Relaxed structures: Fd-3m ZnAl2O4(100) on Fd-3m Si(110)

2 cells of ZnAl2O4(100) on 3 of Si(110), with [011] along [001]; the film is strained by +1.1% and −4.7% in the plane and +2.0% along its normal. The learned potential PET-MAD placed the film on the substrate, for up to three pairs of terminations. DFT then relaxed up to 6 Å on each side of the interface, with the rest of the substrate held and the rest of the film rigid, and the same atoms of each slab alone.

The interface (36 Al, 6 H, 72 O, 72 Si and 18 Zn atoms), relaxed in r2SCAN+rVV10:
204
Lattice="0 5.431 0 -11.5209 0 0 0 0 56" pbc="T T F"
H -11.513 2.223 6.71
H -7.673 2.223 6.71
H -3.832 2.223 6.71
H -9.589 4.58 6.709
H -5.749 4.58 6.709
H -1.909 4.58 6.709
Si -9.593 0.02 7.925
Si -5.753 0.02 7.925
Si -1.913 0.02 7.925
Si -11.513 1.355 7.926
Si -7.672 1.355 7.926
Si -3.832 1.355 7.926
Si -11.515 2.723 9.826
Si -7.675 2.723 9.826
Si -3.834 2.723 9.826
Si -9.594 4.077 9.824
Si -5.754 4.077 9.824
Si -1.914 4.077 9.824
Si -9.599 0.004 11.739
Si -5.758 0.004 11.739
Si -1.918 0.004 11.739
Si -11.517 1.359 11.738
Si -7.677 1.359 11.738
Si -3.836 1.359 11.738
Si -7.681 2.716 13.653
Si -3.84 2.716 13.653
Si 0 2.716 13.653
Si -9.601 4.073 13.653
Si -5.76 4.073 13.653
Si -1.92 4.073 13.653
Si -9.601 0 15.573
Si -5.76 0 15.573
Si -1.92 0 15.573
Si -7.681 1.358 15.573
Si -3.84 1.358 15.573
Si 0 1.358 15.573
Si -7.681 2.716 17.493
Si -3.84 2.716 17.493
Si 0 2.716 17.493
Si -9.601 4.073 17.493
Si -5.76 4.073 17.493
Si -1.92 4.073 17.493
Si -9.601 0 19.413
Si -5.76 0 19.413
Si -1.92 0 19.413
Si -7.681 1.358 19.413
Si -3.84 1.358 19.413
Si 0 1.358 19.413
Si -7.681 2.716 21.333
Si -3.84 2.716 21.333
Si 0 2.716 21.333
Si -9.601 4.073 21.333
Si -5.76 4.073 21.333
Si -1.92 4.073 21.333
Si -9.601 0 23.253
Si -5.76 0 23.253
Si -1.92 0 23.253
Si -7.681 1.358 23.253
Si -3.84 1.358 23.253
Si 0 1.358 23.253
Si -7.725 2.754 25.118
Si -5.757 4.027 25.119
Si -3.829 2.695 25.194
Si -0.048 2.726 25.169
Si -9.656 4.085 25.204
Si -1.946 4.12 25.235
Si -7.701 1.299 26.928
Si -5.797 5.406 26.976
Si -9.661 0.03 27.143
Si -3.91 1.355 27.13
Si -0.041 1.408 27.108
Si -1.967 5.416 27.255
Si -7.713 2.677 28.767
Si -5.877 4.159 28.93
Si -4.098 2.635 29.099
Si -11.511 2.733 29.073
Si -2.089 3.862 29.135
Si -9.491 4.083 29.072
O -7.935 1.742 30.169
O -11.3 1.504 30.258
Al -7.134 0.2 30.417
O -8.731 4.683 30.522
O -2.174 4.744 30.559
Al -1.411 1.002 30.87
Zn -3.747 1.7 31.219
Zn -9.648 1.609 31.339
O -6.851 0.169 32.204
O -6.847 3.237 32.41
Al -2.495 4.352 32.423
O -0.975 0.241 32.472
O -1.024 3.242 32.477
Al -8.335 4.312 32.467
O -4.017 0.188 32.56
O -9.759 3.119 32.612
O -3.973 3.154 32.596
Al -5.43 4.346 32.597
O -9.746 0.188 32.681
Al -11.192 4.382 32.721
Zn -6.803 1.688 33.495
Zn -1.042 1.768 33.669
O -8.414 4.377 34.399
O -5.236 4.404 34.439
O -2.675 4.407 34.383
Al -3.942 0.331 34.525
O -10.959 4.377 34.525
Al -9.673 0.314 34.589
Al -9.675 3.012 34.593
Al -3.941 3.037 34.552
O -10.963 1.667 34.74
O -8.378 1.663 34.699
O -5.238 1.675 34.693
O -2.66 1.682 34.709
Zn -6.838 4.384 35.537
Zn -1.114 4.39 35.536
O -9.677 0.432 36.489
O -3.917 0.432 36.489
O -9.695 2.908 36.49
O -3.934 2.908 36.49
Al -11.126 1.67 36.624
Al -8.247 1.671 36.625
Al -5.366 1.67 36.624
Al -2.486 1.671 36.625
O -6.796 0.433 36.76
O -1.036 0.433 36.76
O -6.815 2.908 36.76
O -1.054 2.908 36.76
Zn -9.686 4.386 37.715
Zn -3.926 4.386 37.715
O -11.276 1.662 38.531
O -8.098 1.679 38.531
O -5.516 1.662 38.531
O -2.338 1.679 38.531
Al -6.807 0.312 38.682
Al -1.047 0.312 38.682
Al -6.806 3.028 38.681
Al -1.046 3.028 38.681
O -11.275 4.377 38.831
O -8.099 4.394 38.832
O -5.515 4.377 38.831
O -2.339 4.394 38.832
Zn -9.688 1.671 39.647
Zn -3.928 1.671 39.647
O -6.815 0.192 40.603
O -1.054 0.192 40.603
O -6.797 3.147 40.602
O -1.037 3.147 40.602
Al -11.127 4.386 40.737
Al -8.246 4.386 40.737
Al -5.367 4.386 40.737
Al -2.486 4.386 40.737
O -9.695 0.192 40.872
O -3.935 0.192 40.872
O -9.677 3.148 40.873
O -3.916 3.148 40.873
Zn -6.806 1.671 41.828
Zn -1.046 1.671 41.828
O -10.979 4.395 42.643
O -8.396 4.377 42.643
O -5.218 4.395 42.643
O -2.635 4.377 42.643
Al -9.687 0.312 42.793
Al -3.926 0.312 42.793
Al -9.688 3.028 42.794
Al -3.927 3.028 42.794
O -10.979 1.679 42.944
O -8.395 1.661 42.944
O -5.219 1.679 42.944
O -2.635 1.661 42.944
Zn -6.807 4.307 43.743
Zn -1.046 4.307 43.743
O -9.699 0.428 44.731
O -3.938 0.428 44.731
O -9.687 2.909 44.726
O -3.927 2.909 44.726
Al -11.124 1.692 44.844
Al -5.363 1.692 44.844
O -6.785 0.425 44.883
O -1.024 0.425 44.883
Al -8.247 1.684 44.855
Al -2.487 1.684 44.855
O -6.799 2.871 45.004
O -1.038 2.871 45.004
Zn -9.819 4.364 45.968
Zn -4.059 4.364 45.968
Al -6.802 0.193 46.664
Al -1.041 0.193 46.664
O -8.096 1.572 46.744
O -2.336 1.572 46.744
O -11.28 1.58 46.869
O -5.52 1.58 46.869
O -8.14 4.408 47.042
O -2.379 4.408 47.042
O -11.395 4.336 47.065
O -5.634 4.336 47.065
Al -6.816 2.931 47.171
Al -1.055 2.931 47.171
Zn -9.685 1.169 47.915
Zn -3.925 1.169 47.915
Al -8.363 4.256 48.842
Al -2.603 4.256 48.842
O -7.335 2.925 48.92
O -1.575 2.925 48.92
O -9.288 0.11 49.364
O -3.528 0.11 49.364

The strained slab of Fd-3m ZnAl2O4(100) alone (36 Al, 72 O and 18 Zn atoms), relaxed in r2SCAN+rVV10:
126
Lattice="0 5.431 0 -11.5209 0 0 0 0 33.6" pbc="T T F"
O -11.512 1.644 7.176
O -5.751 1.645 7.176
O -8.519 0.442 7.805
O -2.759 0.442 7.805
Al -7.1 1.406 8.11
Al -1.339 1.406 8.11
Zn -10.017 1.597 8.212
Zn -4.256 1.598 8.212
O -7.121 3.173 9.227
O -1.361 3.173 9.227
Al -8.543 4.651 9.345
Al -2.782 4.651 9.345
O -9.93 3.259 9.482
O -4.169 3.259 9.482
O -6.92 0.252 9.599
O -1.159 0.251 9.599
Al -11.397 4.389 9.674
Al -5.636 4.389 9.674
O -10.048 0.269 9.786
O -4.288 0.27 9.786
Zn -7.016 1.862 10.756
Zn -1.255 1.862 10.756
O -8.633 4.418 11.421
O -2.873 4.418 11.421
O -11.217 4.337 11.517
O -5.457 4.338 11.517
Al -9.925 0.329 11.62
Al -4.165 0.329 11.62
Al -9.874 3.061 11.591
Al -4.114 3.061 11.591
O -11.183 1.712 11.787
O -8.623 1.709 11.765
O -5.422 1.712 11.787
O -2.862 1.71 11.765
Zn -7.087 4.432 12.586
Zn -1.327 4.432 12.586
O -9.891 0.473 13.544
O -4.131 0.473 13.544
O -9.909 2.95 13.545
O -4.149 2.95 13.545
Al -11.341 1.712 13.68
Al -8.461 1.712 13.68
Al -5.58 1.712 13.68
Al -2.7 1.712 13.68
O -7.011 0.474 13.816
O -1.25 0.474 13.816
O -7.029 2.949 13.815
O -1.269 2.949 13.815
Zn -9.901 4.428 14.77
Zn -4.14 4.428 14.77
O -11.49 1.704 15.586
O -8.313 1.721 15.586
O -5.73 1.704 15.586
O -2.552 1.721 15.586
Al -7.022 0.354 15.737
Al -1.261 0.354 15.737
Al -7.021 3.069 15.736
Al -1.26 3.069 15.736
O -11.489 4.419 15.887
O -8.313 4.436 15.887
O -5.729 4.419 15.887
O -2.553 4.436 15.887
Zn -9.902 1.713 16.703
Zn -4.142 1.713 16.703
O -7.029 0.234 17.658
O -1.268 0.234 17.658
O -7.011 3.189 17.657
O -1.251 3.189 17.657
Al -11.341 4.428 17.793
Al -8.46 4.427 17.792
Al -5.581 4.428 17.793
Al -2.7 4.427 17.792
O -9.909 0.234 17.928
O -4.149 0.234 17.928
O -9.891 3.19 17.928
O -4.13 3.19 17.928
Zn -7.02 1.712 18.883
Zn -1.26 1.712 18.883
O -11.193 4.436 19.699
O -8.61 4.419 19.699
O -5.432 4.436 19.699
O -2.85 4.419 19.699
Al -9.901 0.354 19.849
Al -4.14 0.354 19.849
Al -9.902 3.069 19.85
Al -4.141 3.069 19.85
O -11.194 1.72 20
O -8.609 1.703 19.999
O -5.433 1.72 20
O -2.849 1.703 19.999
Zn -7.021 4.348 20.798
Zn -1.261 4.348 20.798
O -9.913 0.47 21.786
O -4.153 0.47 21.786
O -9.901 2.95 21.782
O -4.141 2.95 21.782
O -6.999 0.467 21.938
O -1.239 0.467 21.938
Al -11.338 1.734 21.899
Al -8.461 1.726 21.91
Al -5.577 1.734 21.899
Al -2.701 1.726 21.91
O -7.013 2.913 22.059
O -1.253 2.913 22.059
Zn -10.033 4.405 23.024
Zn -4.273 4.405 23.024
Al -7.016 0.235 23.719
Al -1.255 0.235 23.719
O -8.31 1.614 23.799
O -2.55 1.614 23.799
O -11.495 1.622 23.924
O -5.734 1.622 23.924
O -8.354 4.449 24.097
O -5.848 4.377 24.12
O -2.593 4.449 24.097
O -0.088 4.377 24.12
Al -7.03 2.973 24.227
Al -1.27 2.973 24.227
Zn -9.899 1.211 24.97
Zn -4.139 1.211 24.97
Al -8.578 4.298 25.897
Al -2.817 4.298 25.897
O -7.549 2.967 25.976
O -1.789 2.967 25.976
O -9.502 0.152 26.419
O -3.742 0.152 26.419

The interface (36 Al, 6 H, 72 O, 72 Si and 18 Zn atoms), relaxed in r2SCAN+rVV10:
204
Lattice="0 5.431 0 -11.5209 0 0 0 0 56" pbc="T T F"
H -11.513 2.223 6.705
H -7.673 2.223 6.705
H -3.832 2.223 6.705
H -9.589 4.58 6.705
H -5.749 4.58 6.705
H -1.909 4.58 6.705
Si -9.593 0.02 7.921
Si -5.753 0.02 7.921
Si -1.913 0.02 7.921
Si -11.513 1.355 7.922
Si -7.672 1.355 7.922
Si -3.832 1.355 7.922
Si -11.515 2.723 9.821
Si -7.675 2.723 9.821
Si -3.834 2.723 9.821
Si -9.594 4.077 9.82
Si -5.754 4.077 9.82
Si -1.914 4.077 9.82
Si -9.599 0.004 11.735
Si -5.758 0.004 11.735
Si -1.918 0.004 11.735
Si -11.517 1.359 11.734
Si -7.677 1.359 11.734
Si -3.836 1.359 11.734
Si -7.681 2.716 13.648
Si -3.84 2.716 13.648
Si 0 2.716 13.648
Si -9.601 4.073 13.648
Si -5.76 4.073 13.648
Si -1.92 4.073 13.648
Si -9.601 0 15.568
Si -5.76 0 15.568
Si -1.92 0 15.568
Si -7.681 1.358 15.568
Si -3.84 1.358 15.568
Si 0 1.358 15.568
Si -7.681 2.716 17.489
Si -3.84 2.716 17.489
Si 0 2.716 17.489
Si -9.601 4.073 17.489
Si -5.76 4.073 17.489
Si -1.92 4.073 17.489
Si -9.601 0 19.409
Si -5.76 0 19.409
Si -1.92 0 19.409
Si -7.681 1.358 19.409
Si -3.84 1.358 19.409
Si 0 1.358 19.409
Si -7.681 2.716 21.329
Si -3.84 2.716 21.329
Si 0 2.716 21.329
Si -9.601 4.073 21.329
Si -5.76 4.073 21.329
Si -1.92 4.073 21.329
Si -9.601 0 23.249
Si -5.76 0 23.249
Si -1.92 0 23.249
Si -7.681 1.358 23.249
Si -3.84 1.358 23.249
Si 0 1.358 23.249
Si -3.834 2.732 25.14
Si -0.006 2.732 25.14
Si -7.681 2.719 25.187
Si -9.601 4.082 25.179
Si -5.76 4.081 25.178
Si -1.92 4.088 25.196
Si -3.817 1.371 27.037
Si -0.024 1.371 27.037
Si -9.615 0.003 27.107
Si -5.747 0.003 27.107
Si -7.681 1.355 27.11
Si -1.92 5.416 27.155
Si -3.752 2.78 28.909
Si -0.088 2.78 28.909
Si -9.617 4.052 29.039
Si -5.744 4.052 29.038
Si -7.681 2.532 29.148
Si -1.92 4.213 29.237
O -3.657 1.602 30.178
O -0.183 1.603 30.179
O -8.911 1.658 30.18
O -6.448 1.659 30.18
Al -10.27 0.568 30.387
Al -5.091 0.568 30.387
Zn -1.92 1.262 31.045
Zn -7.68 1.377 31.588
O -10.519 5.422 32.165
O -4.84 5.423 32.165
O -10.568 3.023 32.438
O -4.79 3.023 32.437
O -1.919 2.878 32.525
Al -3.348 4.109 32.48
Al -0.489 4.108 32.481
Al -9.168 4.114 32.574
Al -6.19 4.114 32.574
O -7.679 5.301 32.643
O -1.918 5.386 32.561
O -7.679 2.942 32.659
Zn -10.58 1.455 33.5
Zn -4.778 1.456 33.5
O -8.972 4.167 34.441
O -6.386 4.166 34.44
O -3.193 4.165 34.369
O -0.644 4.165 34.37
Al -1.918 0.091 34.509
Al -1.92 2.784 34.496
Al -7.678 0.078 34.568
Al -7.68 2.797 34.565
O -8.975 1.433 34.664
O -6.383 1.435 34.664
O -3.213 1.435 34.666
O -0.624 1.437 34.666
Zn -10.594 4.15 35.504
Zn -4.764 4.15 35.504
O -7.67 0.198 36.451
O -1.91 0.198 36.451
O -7.688 2.674 36.452
O -1.928 2.674 36.452
Al -9.12 1.436 36.586
Al -6.24 1.437 36.587
Al -3.359 1.436 36.586
Al -0.48 1.437 36.587
O -10.55 0.199 36.722
O -4.79 0.199 36.722
O -10.569 2.674 36.722
O -4.808 2.674 36.722
Zn -7.68 4.152 37.677
Zn -1.919 4.152 37.677
O -9.269 1.428 38.493
O -6.092 1.445 38.493
O -3.509 1.428 38.493
O -0.331 1.445 38.493
Al -10.561 0.078 38.644
Al -4.801 0.078 38.644
Al -10.56 2.794 38.643
Al -4.8 2.794 38.643
O -9.268 4.143 38.793
O -3.508 4.143 38.793
O -6.092 4.16 38.794
O -0.332 4.16 38.794
Zn -7.681 1.437 39.609
Zn -1.921 1.437 39.609
O -10.551 2.913 40.564
O -4.79 2.913 40.564
O -10.568 5.39 40.565
O -4.808 5.39 40.565
Al -9.12 4.152 40.7
Al -6.239 4.152 40.699
Al -3.36 4.152 40.7
Al -0.479 4.152 40.699
O -7.67 2.914 40.835
O -1.909 2.914 40.835
O -7.688 5.389 40.834
O -1.928 5.389 40.834
Zn -10.56 1.437 41.79
Zn -4.799 1.437 41.79
O -6.389 4.143 42.605
O -0.628 4.143 42.605
O -8.972 4.161 42.605
O -3.212 4.161 42.605
Al -7.68 0.078 42.755
Al -1.919 0.078 42.755
Al -7.681 2.794 42.756
Al -1.92 2.794 42.756
O -8.973 1.445 42.906
O -6.388 1.428 42.906
O -3.212 1.445 42.906
O -0.628 1.428 42.906
Zn -10.558 4.079 43.701
Zn -4.798 4.079 43.701
O -7.686 0.19 44.679
O -1.925 0.19 44.679
O -7.688 2.684 44.691
O -1.928 2.684 44.691
Al -6.236 1.438 44.799
Al -0.476 1.438 44.799
Al -9.101 1.458 44.83
Al -3.341 1.458 44.83
O -10.505 0.182 44.851
O -4.745 0.182 44.851
O -10.546 2.646 44.972
O -4.786 2.646 44.972
Zn -7.861 4.154 45.922
Zn -2.101 4.154 45.922
O -6.084 1.317 46.633
O -0.324 1.317 46.633
Al -10.518 5.402 46.653
Al -4.758 5.402 46.653
O -9.284 1.353 46.89
O -3.524 1.353 46.89
O -6.133 4.201 46.97
O -0.373 4.201 46.97
Al -10.64 2.681 47.06
Al -4.88 2.681 47.06
O -9.417 4.055 47.088
O -3.656 4.055 47.088
Zn -7.429 1.257 48.065
Zn -1.668 1.257 48.065
Al -6.632 4.022 48.692
Al -0.871 4.022 48.692
O -5.859 2.529 48.809
O -0.099 2.529 48.809
O -7.429 5.325 49.306
O -1.669 5.325 49.306

The strained slab of Fd-3m ZnAl2O4(100) alone (36 Al, 72 O and 18 Zn atoms), relaxed in r2SCAN+rVV10:
126
Lattice="0 5.431 0 -11.5209 0 0 0 0 33.6" pbc="T T F"
O -0.354 1.166 7.189
O -6.121 1.757 7.193
O -9.053 0.222 7.861
O -3.293 2.676 7.86
Al -10.517 1.129 8.141
Al -4.76 1.775 8.142
Zn -7.581 1.411 8.213
Zn -1.819 1.488 8.211
O -4.728 0.023 9.2
O -10.483 2.885 9.204
Al -3.257 3.887 9.372
Al -9.02 4.444 9.376
O -7.676 3.1 9.513
O -1.916 5.23 9.505
O -4.92 2.927 9.631
O -10.683 5.41 9.63
Al -0.419 4.086 9.688
Al -6.18 4.248 9.69
O -7.485 0.116 9.808
O -1.723 2.785 9.808
Zn -4.806 1.3 10.772
Zn -10.567 1.604 10.772
O -3.185 4.128 11.427
O -8.946 4.207 11.428
O -6.367 4.182 11.545
O -0.607 4.153 11.544
Al -1.923 0.055 11.587
Al -7.685 2.848 11.585
Al -7.661 0.119 11.654
Al -1.903 2.785 11.653
O -3.192 1.411 11.778
O -0.628 1.421 11.815
O -8.953 1.49 11.778
O -6.388 1.486 11.814
Zn -10.492 4.182 12.604
Zn -4.731 4.154 12.603
O -7.669 0.214 13.564
O -1.909 0.214 13.564
O -7.687 2.69 13.565
O -1.927 2.69 13.565
Al -9.118 1.452 13.699
Al -6.239 1.453 13.7
Al -3.358 1.452 13.699
Al -0.478 1.453 13.7
O -10.549 0.215 13.835
O -4.788 0.215 13.835
O -10.567 2.69 13.835
O -4.807 2.69 13.835
Zn -7.678 4.168 14.79
Zn -1.918 4.168 14.79
O -9.268 1.444 15.605
O -3.508 1.444 15.605
O -6.09 1.461 15.606
O -0.33 1.461 15.606
Al -10.56 0.094 15.757
Al -4.799 0.094 15.757
Al -10.559 2.81 15.755
Al -4.798 2.81 15.755
O -9.267 4.159 15.906
O -6.091 4.176 15.906
O -3.507 4.159 15.906
O -0.331 4.176 15.906
Zn -7.68 1.453 16.722
Zn -1.92 1.453 16.722
O -10.55 2.929 17.676
O -4.789 2.929 17.676
O -10.567 5.406 17.677
O -4.807 5.406 17.677
Al -9.119 4.168 17.812
Al -6.238 4.168 17.811
Al -3.359 4.168 17.812
Al -0.478 4.168 17.811
O -7.669 2.93 17.948
O -1.908 2.93 17.948
O -7.687 5.405 17.947
O -1.927 5.405 17.947
Zn -10.559 1.453 18.902
Zn -4.798 1.453 18.902
O -8.971 4.177 19.718
O -6.388 4.16 19.718
O -3.21 4.177 19.718
O -0.627 4.16 19.718
Al -7.679 0.094 19.868
Al -1.918 0.094 19.868
Al -7.68 2.81 19.869
Al -1.919 2.81 19.869
O -6.387 1.444 20.019
O -0.627 1.444 20.019
O -8.972 1.461 20.019
O -3.211 1.461 20.019
Zn -10.557 4.095 20.814
Zn -4.796 4.095 20.814
O -7.684 0.206 21.792
O -1.924 0.206 21.792
O -7.687 2.7 21.804
O -1.926 2.7 21.804
Al -9.1 1.474 21.942
Al -6.235 1.454 21.911
Al -3.34 1.474 21.942
Al -0.475 1.454 21.911
O -10.504 0.198 21.963
O -4.743 0.198 21.963
O -10.545 2.662 22.085
O -4.784 2.662 22.085
Zn -7.86 4.17 23.035
Zn -2.1 4.17 23.035
O -6.083 1.333 23.746
O -0.322 1.333 23.746
Al -10.517 5.418 23.765
Al -4.756 5.418 23.765
O -9.283 1.369 24.002
O -3.523 1.369 24.002
O -6.132 4.217 24.083
O -0.372 4.217 24.083
Al -10.639 2.697 24.173
Al -4.879 2.697 24.173
O -9.416 4.071 24.201
O -3.655 4.071 24.201
Zn -7.428 1.273 25.177
Zn -1.667 1.273 25.177
Al -6.631 4.038 25.805
Al -0.87 4.038 25.805
O -5.858 2.545 25.922
O -0.097 2.545 25.922
O -7.428 5.341 26.419
O -1.668 5.341 26.419
